Relaxed surfaces of Ta4PtP (P4/mcc)

Miller indices refer to the conventional cell with roughly a = 6.3 Å, c = 5.1 Å. A slab's termination, or an adsorbate's site, needn't be the most stable one. Unless it was free, the lattice is the bulk crystal's, which may come from another functional.

A (100) slab (4 P, 4 Pt and 16 Ta atoms), relaxed in r2SCAN:
24
Lattice="5.1137 0 0 0 6.2163 0 0 0 27.3326" pbc="T T F"
P 3.835 3.108 7.554
Ta 5.103 1.283 8.572
Ta 2.568 4.933 8.572
Ta 2.476 2.226 9.538
Ta 0.081 3.99 9.538
Pt 3.835 0 10.531
Pt 1.278 0 10.562
Ta 5.082 2.187 11.604
Ta 2.589 4.029 11.604
Ta 2.561 1.056 12.734
Ta 5.11 5.16 12.734
P 1.278 3.108 13.645
P 3.835 3.108 13.688
Ta 0.004 1.056 14.598
Ta 2.553 5.16 14.598
Ta 2.525 2.187 15.728
Ta 0.032 4.029 15.728
Pt 1.278 0 16.802
Pt 3.835 0 16.771
Ta 5.033 2.226 17.795
Ta 2.637 3.99 17.795
Ta 2.546 1.283 18.76
Ta 0.011 4.933 18.76
P 1.278 3.108 19.778

A (100) slab (4 P, 4 Pt and 16 Ta atoms), relaxed in r2SCAN with the first 8 atoms held:
24
Lattice="5.1137 0 0 0 6.2163 0 0 0 26.3906" pbc="T T F"
Ta 0 2.166 11.62
Ta 2.557 4.05 11.62
Ta 2.557 1.061 12.724
Ta 0 5.155 12.724
P 1.278 3.108 13.666
P 3.835 3.108 13.666
Ta 0 1.061 14.608
Ta 2.557 5.155 14.608
P 1.278 3.108 7.529
P 3.835 3.108 7.529
Ta 0 1.217 8.51
Ta 2.557 4.999 8.51
Ta 2.557 2.166 9.552
Ta 0 4.05 9.552
Pt 1.278 0 10.557
Pt 3.835 0 10.557
Ta 2.557 2.187 15.701
Ta 0 4.03 15.701
Pt 1.278 0 16.831
Pt 3.835 0 16.831
Ta 0 2.239 17.774
Ta 2.557 3.977 17.774
Ta 2.557 1.414 18.695
Ta 0 4.802 18.695

A (101) slab (6 P, 6 Pt and 24 Ta atoms), relaxed in r2SCAN:
36
Lattice="6.2163 0 0 0 8.0494 0 0 0 25.5507" pbc="T T F"
P 3.153 0.001 7.644
Pt 0.014 4.006 7.678
Ta 1.137 6.547 7.717
Ta 4.126 2.534 7.791
Ta 1.12 1.593 8.312
Ta 3.957 5.739 8.335
Ta 5.185 0.209 9.393
Ta 2.161 4.04 9.511
Pt 6.186 5.669 9.781
P 3.119 1.649 9.887
Ta 2.198 7.346 10.108
Ta 5.165 3.207 10.215
Ta 1.06 1.757 11.416
Ta 4.025 5.701 11.496
P 3.113 3.302 11.773
Pt 6.208 7.305 11.769
Ta 4.06 0.907 12.122
Ta 1.054 4.841 12.198
Ta 5.162 3.353 13.352
Ta 2.156 7.287 13.429
Pt 0.009 0.89 13.781
P 3.103 4.892 13.778
Ta 2.191 2.493 14.055
Ta 5.156 6.437 14.135
Ta 1.051 4.987 15.335
Ta 4.018 0.848 15.443
P 3.097 6.545 15.664
Pt 0.031 2.525 15.77
Ta 4.055 4.154 16.04
Ta 1.031 7.985 16.157
Ta 2.259 2.455 17.216
Ta 5.096 6.601 17.239
Ta 5.08 1.647 17.834
Ta 2.09 5.66 17.76
P 3.064 0.144 17.907
Pt 6.202 4.188 17.873

A (112) slab (10 P, 10 Pt and 40 Ta atoms), relaxed in r2SCAN:
60
Lattice="8.7912 0 0 0 10.1703 0 0 0 25.1651" pbc="T T F"
Ta 6.591 0.646 7.871
P 4.395 1.871 7.909
Ta 6.596 5.731 7.871
P 0.001 6.956 7.909
Pt 0.032 1.9 8.004
Pt 4.364 6.985 8.004
Ta 3.701 4.411 8.367
Ta 0.879 4.61 8.357
Ta 0.694 9.496 8.367
Ta 3.517 9.695 8.357
Ta 6.453 3.23 8.943
Ta 6.734 8.315 8.943
Ta 2.322 1.9 9.519
Ta 2.074 6.985 9.519
Ta 5.157 0.782 10.31
Pt 0.008 3.195 10.339
Ta 8.03 5.868 10.31
Pt 4.387 8.28 10.339
Ta 8.015 0.603 10.44
P 4.371 3.191 10.438
Ta 5.171 5.689 10.44
P 0.024 8.276 10.438
Ta 2.274 4.58 11.096
Ta 2.122 9.666 11.096
Ta 6.502 3.192 11.908
Ta 6.685 8.277 11.908
Ta 0.809 1.876 12.599
Ta 3.587 2.038 12.566
P 4.383 4.5 12.583
Pt 8.781 4.5 12.583
Ta 3.587 6.961 12.599
Ta 0.809 7.123 12.566
P 0.013 9.585 12.583
Pt 4.405 9.585 12.583
Ta 6.685 0.722 13.257
Ta 6.502 5.807 13.257
Ta 2.274 4.419 14.07
Ta 2.122 9.504 14.07
P 0.024 0.723 14.727
Ta 5.171 3.311 14.725
P 4.371 5.808 14.727
Ta 8.015 8.396 14.725
Pt 4.387 0.719 14.826
Pt 0.008 5.804 14.826
Ta 8.03 3.132 14.855
Ta 5.157 8.217 14.855
Ta 2.074 2.014 15.646
Ta 2.322 7.099 15.646
Ta 6.734 0.684 16.222
Ta 6.453 5.769 16.222
Ta 0.879 4.389 16.808
Ta 3.701 4.588 16.798
Ta 3.517 9.475 16.808
Ta 0.694 9.673 16.798
Pt 4.364 2.014 17.162
Pt 0.032 7.099 17.162
P 0.001 2.043 17.256
Ta 6.596 3.269 17.294
P 4.395 7.128 17.256
Ta 6.591 8.354 17.294

A (211) slab (10 P, 10 Pt and 40 Ta atoms), relaxed in r2SCAN:
60
Lattice="8.0494 0 0 1.552 10.0512 0 0 0 25.8909" pbc="T T F"
Pt 5.788 2.179 7.437
P 6.439 7.326 7.352
Ta 1.278 4.185 7.87
Ta 2.313 9.202 7.988
Ta 3.955 6.631 8.142
Ta 3.074 1.436 8.208
Ta 6.475 4.95 8.215
Ta 7.211 9.722 8.212
Pt 3.99 3.894 8.402
Ta 8.673 7.053 8.433
P 4.814 8.96 8.486
Ta 8.109 1.915 8.617
Pt 2.377 5.394 9.858
P 1.628 0.372 9.992
Ta 6.226 7.38 10.012
Ta 5.563 2.317 10.099
Ta 8.81 9.6 10.448
Ta 7.915 4.478 10.494
Ta 3.308 7.934 10.536
Ta 2.381 2.755 10.588
Ta 4.001 0.055 10.829
Ta 4.841 5.045 10.903
P 7.974 1.96 11.127
Pt 8.803 6.954 11.118
P 6.364 3.501 12.346
Pt 7.173 8.524 12.338
Ta 1.491 0.396 12.497
Ta 2.379 5.394 12.63
Ta 3.987 2.688 12.876
Ta 4.691 7.559 12.939
Ta 6.462 1.01 12.952
Ta 7.166 5.88 13.015
Ta 0.725 3.174 13.261
Ta 1.613 8.173 13.394
P 4.789 5.067 13.545
Pt 3.981 0.045 13.553
Pt 2.351 1.615 14.772
P 3.179 6.609 14.764
Ta 6.312 3.524 14.988
Ta 7.152 8.513 15.062
Ta 8.773 5.814 15.303
Ta 7.845 0.634 15.355
Ta 3.238 4.09 15.397
Ta 3.895 9.019 15.443
Ta 5.59 6.252 15.792
Ta 4.927 1.189 15.879
P 1.476 8.196 15.899
Pt 0.727 3.175 16.033
Ta 3.044 6.654 17.273
P 7.891 9.659 17.405
Ta 2.48 1.515 17.458
Pt 7.164 4.675 17.489
Ta 7.198 1.938 17.749
Ta 4.678 3.619 17.676
Ta 8.079 7.133 17.683
Ta 5.494 8.898 17.679
Ta 2.343 9.418 17.903
Ta 1.826 4.383 18.021
P 4.714 1.242 18.539
Pt 5.365 6.389 18.453

A (111) slab (8 P, 8 Pt and 32 Ta atoms), relaxed in r2SCAN with the first 18 atoms held:
48
Lattice="8.0494 0 0 3.2487 7.3646 0 0 0 27.7052" pbc="T T F"
Ta 8.782 3.202 11.44
Pt 0.74 0.482 11.681
P 6.389 4.165 11.681
Ta 6.304 1.587 11.922
Ta 7.928 6.101 12.45
Ta 3.225 1.17 12.578
Ta 4.849 5.684 13.107
P 4.764 3.106 13.347
Pt 10.413 6.788 13.347
Ta 2.372 4.069 13.588
Ta 7.157 3.733 14.117
Ta 0.747 1.42 14.245
Ta 5.533 1.084 14.773
P 3.14 2.047 15.014
Pt 8.789 5.729 15.014
Ta 6.304 6.834 15.255
Ta 4.68 3.983 15.783
Ta 3.225 6.417 15.912
Ta 2.366 0.343 7.761
Ta 7.112 5.618 7.839
Pt 4.059 2.647 8.228
P 9.735 6.237 8.151
Ta 4.043 5.284 8.291
Ta 9.51 3.691 8.745
Ta 7.878 0.727 9.112
Ta 6.464 3.327 9.302
Ta 4.972 0.44 9.627
Pt 2.402 1.546 9.984
P 8.033 5.264 10.098
Ta 5.618 6.188 10.326
Ta 10.407 5.835 10.741
Ta 3.982 3.523 10.894
Ta 1.616 3.584 16.433
P 1.529 1.002 16.64
Pt 7.149 4.624 16.696
Ta 7.155 1.86 16.927
Ta 3.949 1.675 17.473
Ta 8.893 6.695 17.585
Ta 5.574 6.365 18.029
P 3.207 7.143 18.464
Pt 5.525 3.676 18.568
Ta 2.981 4.652 18.57
Ta 1.464 1.763 19.048
Ta 8.138 4.195 19.071
Ta 6.452 1.386 19.563
Ta 7.297 7.306 19.87
Pt 3.729 2.426 20.114
P 9.415 6.06 20.158

A (001) slab (8 P, 8 Pt and 32 Ta atoms), relaxed in r2SCAN:
48
Lattice="8.7912 0 0 0 8.7912 0 0 0 25.1274" pbc="T T F"
Pt 0 0 7.397
P 4.396 0 7.639
Ta 6.552 0.709 8.781
Ta 2.239 8.082 8.781
Ta 3.574 2.093 8.912
Ta 0.784 2.179 8.883
Ta 8.008 6.612 8.883
Ta 5.217 6.698 8.912
Ta 6.611 3.511 8.991
Ta 2.18 5.28 8.991
P 0 4.396 9.734
Pt 4.396 4.396 9.873
Pt 0 0 10.047
P 4.396 0 10.057
Ta 2.307 0.763 11.329
Ta 5.19 2.08 11.292
Ta 8.031 2.334 11.315
Ta 2.06 3.621 11.258
Ta 6.731 5.17 11.258
Ta 0.761 6.457 11.315
Ta 3.601 6.711 11.292
Ta 6.484 8.028 11.329
P 0 4.396 12.537
Pt 4.396 4.396 12.513
Pt 0 0 12.615
P 4.396 0 12.591
Ta 3.635 2.061 13.812
Ta 0.794 2.315 13.836
Ta 6.703 3.633 13.798
Ta 2.088 5.158 13.798
Ta 7.997 6.476 13.836
Ta 5.156 6.73 13.812
Ta 6.456 0.775 13.87
Ta 2.335 8.017 13.87
P 0 4.396 15.071
Pt 4.396 4.396 15.081
Pt 0 0 15.254
P 4.396 0 15.394
Ta 2.215 0.884 16.136
Ta 6.576 7.907 16.136
Ta 5.179 2.217 16.244
Ta 7.969 2.302 16.215
Ta 0.822 6.489 16.215
Ta 3.612 6.575 16.244
Ta 2.157 3.687 16.347
Ta 6.635 5.105 16.347
P 0 4.396 17.488
Pt 4.396 4.396 17.731

A (110) slab (6 P, 6 Pt and 24 Ta atoms), relaxed in r2SCAN:
36
Lattice="5.1137 0 0 0 8.7912 0 0 0 28.0867" pbc="T T F"
Pt 1.278 0 7.607
P 3.835 4.396 7.626
Ta 2.676 2.312 8.43
Ta 4.994 6.479 8.43
Ta 5.052 0.771 9.646
Ta 0.056 3.599 9.598
Ta 2.501 5.192 9.598
Ta 2.619 8.021 9.646
Ta 2.599 2.138 11.054
Ta 5.072 6.653 11.054
P 1.278 0 11.724
P 3.835 0 11.857
Pt 1.278 4.396 11.895
Pt 3.835 4.396 11.855
Ta 0.025 2.068 12.646
Ta 2.532 6.723 12.646
Ta 2.523 0.791 13.919
Ta 0.034 8 13.919
Ta 2.59 3.604 14.168
Ta 5.08 5.187 14.168
Ta 5.088 2.327 15.441
Ta 2.582 6.464 15.441
Pt 1.278 0 16.231
Pt 3.835 0 16.192
P 1.278 4.396 16.23
P 3.835 4.396 16.363
Ta 2.515 2.258 17.033
Ta 0.042 6.533 17.033
Ta 0.062 3.625 18.44
Ta 2.495 5.166 18.44
Ta 5.058 0.796 18.488
Ta 2.613 7.995 18.488
Ta 2.437 2.083 19.656
Ta 0.119 6.708 19.656
P 1.278 0 20.46
Pt 3.835 4.396 20.48

A (332) slab (18 P, 18 Pt and 72 Ta atoms), relaxed in r2SCAN:
108
Lattice="8.7912 0 0 0 17.6815 0 0 0 25.2167" pbc="T T F"
P 0.048 1.032 7.431
P 4.347 9.873 7.431
Pt 4.38 0.896 7.494
Pt 0.016 9.736 7.494
Ta 2.141 2.691 7.681
Ta 3.434 5.762 7.696
Ta 2.255 11.531 7.681
Ta 0.961 14.603 7.696
Ta 0.89 5.613 7.787
Ta 2.298 8.458 7.764
Ta 3.506 14.454 7.787
Ta 2.097 17.299 7.764
Pt 4.526 3.353 8.554
P 8.705 3.359 8.631
P 4.481 12.2 8.631
Pt 8.661 12.194 8.554
Ta 5.148 7.902 8.743
Ta 8.038 16.743 8.743
Ta 6.729 4.999 8.85
Ta 6.458 13.84 8.85
Ta 6.713 1.835 8.88
Ta 6.473 10.676 8.88
Ta 8.052 7.706 8.974
Ta 5.135 16.546 8.974
Ta 0.783 1.281 9.975
Ta 3.613 10.121 9.975
Ta 3.647 1.175 10.058
Ta 2.116 3.979 10.115
Pt 4.408 5.537 10.06
Ta 2.128 7.099 10.095
Ta 0.748 10.016 10.058
Ta 2.28 12.82 10.115
Pt 8.778 14.378 10.06
Ta 2.267 15.939 10.095
P 0.061 5.553 10.163
P 4.334 14.394 10.163
Ta 8.032 3.407 11.248
Ta 5.155 12.248 11.248
Ta 6.512 0.474 11.273
Pt 4.404 7.79 11.338
Ta 6.674 9.314 11.273
Pt 8.783 16.631 11.338
Ta 5.188 3.318 11.369
Ta 6.717 6.311 11.406
P 0.01 7.839 11.392
Ta 7.999 12.158 11.369
Ta 6.47 15.151 11.406
P 4.385 16.68 11.392
Ta 2.284 2.656 12.544
Ta 2.111 11.497 12.544
P 4.4 1.175 12.608
Pt 8.782 1.175 12.608
Ta 3.607 5.544 12.638
Ta 0.789 5.647 12.579
Pt 4.405 10.016 12.608
P 8.787 10.016 12.608
Ta 0.789 14.384 12.638
Ta 3.607 14.488 12.579
Ta 2.111 8.535 12.673
Ta 2.284 17.376 12.673
P 4.385 3.352 13.824
Ta 6.47 4.88 13.811
Ta 7.999 7.873 13.847
P 0.01 12.192 13.824
Ta 6.717 13.721 13.811
Ta 5.188 16.714 13.847
Ta 6.512 1.877 13.944
Pt 8.783 3.401 13.878
Ta 6.674 10.717 13.944
Pt 4.404 12.242 13.878
Ta 5.155 7.784 13.968
Ta 8.032 16.624 13.968
Ta 2.267 4.092 15.122
P 4.334 5.638 15.053
Ta 2.28 7.212 15.102
Ta 2.128 12.933 15.122
P 0.061 14.479 15.053
Ta 2.116 16.053 15.102
Ta 0.783 1.07 15.242
Ta 3.647 1.175 15.159
Pt 8.778 5.654 15.157
Ta 3.613 9.91 15.242
Ta 0.748 10.016 15.159
Pt 4.408 14.494 15.157
Ta 5.135 3.485 16.243
Ta 8.052 12.326 16.243
Ta 6.713 0.515 16.337
Ta 6.473 9.356 16.337
Ta 6.458 6.192 16.367
Ta 6.729 15.033 16.367
Ta 8.038 3.289 16.474
Ta 5.148 12.13 16.474
P 4.481 7.832 16.585
P 8.705 16.673 16.585
Pt 8.661 7.838 16.663
Pt 4.526 16.679 16.663
Ta 3.506 5.578 17.43
Ta 0.89 14.418 17.43
Ta 2.097 2.733 17.452
Ta 0.961 5.429 17.52
Ta 2.255 8.5 17.536
Ta 2.298 11.574 17.452
Ta 3.434 14.27 17.52
Ta 2.141 17.341 17.536
Pt 4.38 1.455 17.723
Pt 0.016 10.295 17.723
P 0.048 1.318 17.786
P 4.347 10.159 17.786

A (102) slab (10 P, 10 Pt and 40 Ta atoms), relaxed in r2SCAN with the first 24 atoms held:
60
Lattice="6.2163 0 0 0 13.4432 0 0 0 26.3029" pbc="T T F"
Ta 2.166 2.927 10.952
Ta 4.05 9.648 10.952
P 3.108 5.306 11.355
P 3.108 12.028 11.355
Ta 4.05 0.964 11.759
Ta 2.166 7.685 11.759
Ta 5.155 6.663 12.179
Ta 1.061 13.385 12.179
Pt 0 2.432 12.538
Pt 0 9.153 12.538
Ta 1.061 4.921 12.896
Ta 5.155 11.643 12.896
Ta 4.05 3.899 13.316
Ta 2.166 10.621 13.316
P 3.108 6.279 13.72
P 3.108 13 13.72
Ta 2.166 1.936 14.124
Ta 4.05 8.658 14.124
Ta 5.155 0.914 14.544
Ta 1.061 7.636 14.544
Pt 0 3.404 14.902
Pt 0 10.126 14.902
Ta 5.155 5.894 15.261
Ta 1.061 12.615 15.261
Pt 6.187 0.544 7.667
Pt 0.03 7.265 7.667
Ta 5.431 4.792 7.822
Ta 0.785 11.513 7.822
Ta 1.088 2.896 8.37
Ta 5.128 9.617 8.37
P 3.126 4.324 8.68
P 3.091 11.046 8.68
Ta 4.043 1.967 8.771
Ta 2.174 8.689 8.771
Ta 4.053 6.69 9.411
Ta 2.163 13.411 9.411
Ta 1.146 5.68 9.736
Ta 5.07 12.401 9.736
Pt 6.192 1.402 10.163
Pt 0.024 8.124 10.163
Ta 5.147 3.991 10.545
Ta 1.069 10.712 10.545
Ta 2.199 4.832 15.675
Ta 4.017 11.554 15.675
P 3.107 0.541 16.001
P 3.109 7.263 16.001
Ta 4.122 2.865 16.584
Ta 2.094 9.587 16.584
Ta 1.026 1.788 16.8
Ta 5.191 8.51 16.8
Pt 0.013 4.385 17.428
Pt 6.203 11.107 17.428
Ta 5.047 0.112 17.493
Ta 1.169 6.834 17.493
Ta 4.125 5.884 17.846
Ta 2.091 12.606 17.846
Ta 2.281 3.897 18.432
Ta 3.936 10.618 18.432
P 3.034 1.545 18.569
P 3.182 8.266 18.569

A (221) slab (12 P, 12 Pt and 48 Ta atoms), relaxed in r2SCAN:
72
Lattice="8.7912 0 0 4.3956 11.132 0 0 0 26.8599" pbc="T T F"
P 4.39 5.628 7.787
Pt 8.756 5.583 7.864
Ta 11.04 7.087 7.968
Ta 11.111 9.872 8.034
Ta 2.297 4.284 8.26
Ta 3.435 1.692 8.526
Ta 0.851 1.509 8.647
Pt 8.719 8.151 8.671
P 4.341 8.315 8.783
Ta 6.532 9.757 8.842
Ta 6.42 6.76 9.113
Ta 5.192 3.899 9.336
Pt 8.965 10.612 9.535
Ta 8.093 3.77 9.573
Ta 6.768 1.103 9.738
P 4.279 10.549 9.818
Ta 3.653 6.249 10.292
Ta 9.547 6.179 10.405
Ta 11.065 8.939 10.366
Ta 2.143 3.309 10.765
Pt 4.415 1.741 10.912
P 8.886 1.771 11.016
Ta 2.141 0.232 11.118
Ta 5.19 8.601 11.314
Ta 8.041 8.539 11.366
Ta 6.687 5.655 11.644
Pt 4.422 4.128 11.918
P 8.796 4.18 11.977
Ta 6.717 2.652 12.137
Ta 12.411 10.918 12.335
Ta 9.563 10.804 12.446
Ta 10.887 7.942 12.805
Pt 4.4 6.487 12.918
P 8.796 6.509 12.907
Ta 2.116 5.021 13.191
Ta 9.589 2.127 13.399
Ta 3.598 2.063 13.461
Ta 6.675 10.3 13.669
Pt 4.391 8.834 13.942
P 8.787 8.812 13.953
Ta 6.695 7.38 14.055
Ta 8.02 4.518 14.413
Ta 5.171 4.403 14.525
Ta 6.47 1.538 14.723
P 4.391 0.009 14.883
Pt 8.765 0.062 14.942
Ta 10.895 9.666 15.216
Ta 3.602 6.72 15.546
Ta 9.541 6.783 15.494
Ta 2.255 3.958 15.742
P 4.301 2.418 15.844
Pt 8.771 2.449 15.948
Ta 2.252 0.881 16.095
Ta 6.517 6.383 16.494
Ta 8.035 9.143 16.455
Ta 5.138 9.073 16.568
P 4.512 4.772 17.041
Ta 6.419 3.086 17.122
Ta 5.093 0.42 17.287
Pt 8.617 4.709 17.325
Ta 7.995 0.291 17.523
Ta 11.162 8.562 17.747
Ta 2.259 5.565 18.018
P 4.451 7.006 18.077
Ta 3.544 2.68 18.213
Pt 8.863 7.171 18.188
Ta 9.752 2.498 18.334
Ta 6.494 11.037 18.6
Ta 6.472 5.449 18.825
Ta 6.542 8.235 18.892
Pt 8.826 9.738 18.996
P 4.401 9.693 19.073

A (201) slab (8 P, 8 Pt and 32 Ta atoms), relaxed in r2SCAN:
48
Lattice="6.2163 0 0 0 11.9684 0 0 0 24.6821" pbc="T T F"
P 3.213 1.62 7.602
Pt 0.103 7.448 7.644
Ta 2.227 9.389 7.848
Ta 1.136 3.388 7.866
Ta 1.253 0.183 7.986
Ta 2.237 6.085 8.157
Pt 6.086 9.823 8.815
Ta 5.251 5.454 8.92
Ta 3.909 11.5 8.888
P 3.266 3.901 8.953
Ta 5.234 2.346 9.117
Ta 4.053 8.155 9.358
Ta 2.22 1.794 10.072
Ta 1.05 7.563 10.2
Pt 6.193 0.04 10.269
Ta 1.11 4.461 10.524
P 3.153 5.992 10.463
Ta 2.073 10.352 10.579
Ta 4.063 3.827 11.443
Ta 5.183 9.815 11.534
Pt 0.008 2.213 11.671
P 3.1 8.223 11.715
Ta 5.191 6.64 11.839
Ta 4.035 0.577 11.859
Ta 1.025 0.012 12.843
Ta 2.181 6.075 12.823
Pt 6.208 4.439 13.011
P 3.116 10.398 12.967
Ta 1.034 8.805 13.148
Ta 2.153 2.825 13.239
Ta 4.144 8.269 14.103
P 3.064 0.66 14.22
Ta 5.106 2.191 14.158
Pt 0.023 6.612 14.413
Ta 5.166 11.058 14.482
Ta 3.996 4.858 14.61
Ta 2.164 10.466 15.324
Ta 0.982 4.306 15.565
P 2.95 2.751 15.729
Ta 0.965 1.199 15.762
Ta 2.308 7.121 15.795
Pt 0.131 8.798 15.867
Ta 3.98 0.567 16.525
Ta 4.963 6.47 16.696
Ta 5.08 3.264 16.816
Ta 3.989 9.231 16.835
Pt 6.113 11.172 17.038
P 3.003 5.032 17.08
